Relaxed structures: Im-3m V(110) on P-6m2 WC(10-10)

4 cells of V(110) on 3 of WC(10-10), with [001] along [1-210]; the film is strained by +0.9% and −2.5% in the plane and +0.9% along its normal. The learned potential PET-MAD placed the film on the substrate, for up to three pairs of terminations. DFT then relaxed up to 6 Å on each side of the interface, with the rest of the substrate held and the rest of the film rigid, and the same atoms of each slab alone.

The interface (C15V24W15), relaxed in r2SCAN+rVV10:
54
Lattice="0 2.9049 0 -8.4986 0 0 0 0 36" pbc="T T F"
W -5.668 2.905 6.518
W -2.835 2.905 6.518
W -0.002 2.905 6.518
C -7.086 1.452 7.244
C -4.253 1.452 7.244
C -1.42 1.452 7.244
W -5.667 1.453 8.949
W -2.834 1.453 8.949
W -0.002 1.453 8.949
C -7.087 0 9.805
C -4.254 0 9.805
C -1.421 0 9.805
W -5.666 0 11.479
W -2.833 0 11.479
W 0 0 11.479
C -7.082 1.453 12.318
C -4.249 1.453 12.318
C -1.416 1.453 12.318
W -5.656 1.452 13.979
W -2.833 1.452 14.028
W -0.01 1.452 13.979
C -7.082 2.905 14.746
C -4.233 2.905 14.865
C -1.432 2.904 14.865
W -8.484 2.904 16.47
W -5.68 2.904 16.47
W -2.833 2.904 16.62
C -7.082 1.452 16.997
C -4.3 1.451 17.477
C -1.365 1.451 17.477
V -7.082 1.452 18.865
V -4.813 2.903 19.028
V -0.852 2.904 19.028
V -2.833 1.451 19.064
V -7.081 2.903 21.122
V -4.981 1.45 21.161
V -0.684 1.45 21.161
V -2.832 2.903 21.233
V -7.081 1.449 23.233
V -2.832 1.45 23.242
V -4.966 2.902 23.233
V -0.697 2.902 23.233
V -4.956 1.447 25.342
V -0.706 1.447 25.342
V -7.08 2.9 25.342
V -2.831 2.9 25.342
V -7.079 1.442 27.487
V -2.83 1.442 27.487
V -4.954 2.894 27.487
V -0.705 2.894 27.487
V -4.952 1.44 29.478
V -0.703 1.44 29.478
V -7.077 2.892 29.478
V -2.828 2.892 29.478

The strained slab of Im-3m V(110) alone (V24), relaxed in r2SCAN+rVV10:
24
Lattice="0 2.9049 0 -8.4986 0 0 0 0 24" pbc="T T F"
V -7.078 1.448 6.782
V -2.829 1.448 6.782
V -4.954 2.9 6.782
V -0.704 2.9 6.782
V -4.954 1.449 8.803
V -0.705 1.449 8.803
V -7.079 2.901 8.803
V -2.829 2.901 8.803
V -7.078 1.45 10.881
V -2.829 1.45 10.881
V -4.954 2.902 10.881
V -0.704 2.902 10.881
V -4.953 1.448 13.052
V -0.704 1.448 13.052
V -7.078 2.901 13.052
V -2.828 2.901 13.052
V -7.076 1.443 15.196
V -2.827 1.443 15.196
V -4.952 2.895 15.196
V -0.702 2.895 15.196
V -4.949 1.441 17.187
V -0.7 1.441 17.187
V -7.074 2.893 17.187
V -2.825 2.893 17.187
